Relaxed point defects in ScTc4Ti2 (R-3m)

Each is one defect in a periodic cell, named by the atoms that it adds and removes. Nearby atoms may have rearranged, and its site needn't be the most stable one. Unless it was free, the lattice is the bulk crystal's, which may come from another functional.

One Sc vacancy (Sc6Tc28Ti14), relaxed in r2SCAN:
48
Lattice="-2.1734 -6.2739 6.5411 -6.5201 -1.2548 -6.5411 4.3467 -5.0191 -6.5411" pbc="T T T"
Tc -2.175 -6.291 -10.215
Ti -4.334 -7.507 -8.362
Ti -0.011 -7.542 -8.354
Ti -2.171 -3.797 -8.348
Tc -2.194 -6.27 -7.58
Sc -2.178 -8.796 -6.553
Sc -4.439 -4.984 -6.511
Sc 0 -5.028 -6.527
Tc -6.514 -1.295 -6.528
Tc -2.234 -11.348 -5.532
Tc -4.36 -7.53 -5.512
Tc 0.045 -7.531 -5.513
Tc -2.223 -3.766 -5.504
Tc 2.243 -3.819 -5.525
Ti -4.339 -10.054 -4.713
Ti -2.183 -6.278 -4.732
Ti 2.24 -6.284 -4.734
Ti -4.412 -2.526 -4.73
Tc 0.009 -5.016 -3.659
Tc -6.525 -8.797 -3.646
Tc -2.164 -8.797 -3.646
Tc 2.168 -8.801 -3.596
Tc -4.337 -5.04 -3.594
Tc -2.191 -1.259 -3.648
Tc -6.526 -3.793 -2.97
Tc -2.169 -11.311 -2.91
Tc -4.346 -7.558 -2.902
Tc 0.009 -7.535 -2.909
Tc 2.166 -3.76 -2.902
Tc -2.171 -3.749 -2.894
Ti 0.004 -10.052 -1.822
Ti -6.524 -6.287 -1.826
Ti -2.175 -6.275 -1.811
Ti 0.001 -2.479 -1.811
Tc 0.006 -5.051 -1.074
Tc 2.173 -8.905 -0.983
Tc -2.171 -8.801 -1.036
Tc -6.6 -8.719 -1.008
Tc -4.33 -5.016 -1.015
Tc -2.094 -1.184 -1.011
Sc 0.005 -7.554 -0.002
Sc -4.353 -7.533 0.003
Sc -2.074 -3.718 0.02
Tc -2.161 -6.257 1.046
Ti -2.191 -8.78 1.818
Ti -4.324 -5.008 1.806
Ti -0.003 -5.027 1.815
Tc -2.171 -6.284 3.648

One Ti vacancy (Sc7Tc28Ti13), relaxed in r2SCAN:
48
Lattice="-2.1734 -6.2739 6.5411 -6.5201 -1.2548 -6.5411 4.3467 -5.0191 -6.5411" pbc="T T T"
Tc -2.17 -6.274 -10.183
Ti -4.329 -7.544 -8.351
Ti -2.154 -3.773 -8.347
Tc -2.208 -6.252 -7.53
Sc -2.045 -8.707 -6.486
Sc 0.003 -5.17 -6.487
Sc -4.37 -5.015 -6.544
Tc -2.146 -11.262 -5.498
Tc -4.305 -7.527 -5.508
Tc -6.549 -3.774 -5.494
Tc -2.148 -3.813 -5.5
Tc 2.167 -3.795 -5.503
Ti -4.323 -10.03 -4.729
Tc -2.194 -6.26 -4.662
Ti 2.195 -6.276 -4.711
Ti -4.338 -2.519 -4.727
Tc -4.329 -5.039 -3.661
Tc -2.161 -1.269 -3.661
Tc -6.505 -8.786 -3.649
Tc -2.169 -8.786 -3.608
Tc 2.186 -8.792 -3.596
Tc 0 -5.026 -3.608
Tc 0.029 -7.554 -3.02
Tc -2.168 -11.311 -2.895
Tc -4.363 -7.553 -2.91
Tc 2.19 -3.769 -2.909
Tc -6.513 -3.748 -2.888
Tc -2.169 -3.747 -2.902
Ti -4.336 -2.52 -1.879
Ti -0.002 -10.055 -1.814
Ti -6.52 -6.259 -1.812
Ti -2.162 -6.274 -1.813
Ti -0.001 -2.523 -1.813
Tc -4.339 -5.052 -1.09
Tc -2.143 -1.246 -1.064
Tc -6.51 -8.789 -1.037
Tc -2.168 -8.82 -1.035
Tc 2.206 -8.77 -1.013
Tc -0.017 -5.021 -1.039
Sc -8.676 -7.523 0.005
Sc -4.336 -7.536 -0.003
Sc 0.002 -7.546 -0.028
Sc -2.272 -3.711 0.027
Tc -2.176 -6.261 1.019
Ti -2.156 -8.811 1.811
Ti -4.34 -5.037 1.83
Ti -0.007 -5.024 1.814
Tc -2.161 -6.288 3.628

One Tc vacancy (Sc7Tc27Ti14), relaxed in r2SCAN:
48
Lattice="-2.1734 -6.2739 6.5411 -6.5201 -1.2548 -6.5411 4.3467 -5.0191 -6.5411" pbc="T T T"
Tc -2.173 -6.274 -10.102
Ti -4.348 -7.53 -8.391
Ti 0.002 -7.529 -8.391
Ti -2.173 -3.763 -8.391
Sc -2.175 -8.665 -6.586
Sc -4.243 -5.077 -6.586
Sc -0.102 -5.08 -6.586
Tc -2.176 -11.267 -5.538
Tc -4.374 -7.543 -5.495
Tc 0.026 -7.545 -5.495
Tc -6.496 -3.775 -5.538
Tc 2.152 -3.78 -5.538
Tc -2.172 -3.733 -5.495
Ti -4.342 -10.037 -4.745
Ti -2.173 -6.274 -4.688
Ti 2.17 -6.27 -4.745
Ti -4.348 -2.515 -4.745
Tc -6.522 -8.777 -3.653
Tc -2.178 -8.774 -3.661
Tc 2.169 -8.789 -3.653
Tc -4.336 -5.02 -3.661
Tc -0.006 -5.028 -3.661
Tc -2.166 -1.256 -3.653
Tc -2.165 -11.286 -2.955
Tc -6.518 -3.776 -2.955
Tc 2.163 -3.76 -2.955
Tc -4.351 -7.528 -2.907
Tc 0.002 -7.533 -2.907
Tc -2.171 -3.761 -2.907
Ti -0.01 -10.053 -1.837
Ti -6.528 -6.258 -1.837
Ti -2.173 -6.274 -1.837
Ti 0.018 -2.511 -1.837
Tc -6.507 -8.807 -1.054
Tc -2.19 -8.817 -1.062
Tc 2.187 -8.761 -1.054
Tc -4.367 -4.988 -1.062
Tc 0.037 -5.017 -1.062
Tc -2.2 -1.254 -1.054
Sc -4.351 -7.518 -0.026
Sc -0.007 -7.537 -0.026
Sc -2.162 -3.766 -0.026
Sc 0 0 -0.002
Tc -2.173 -6.274 1.021
Ti -2.164 -8.796 1.788
Ti -4.362 -5.021 1.788
Ti 0.006 -5.005 1.788
Tc -2.173 -6.274 3.621
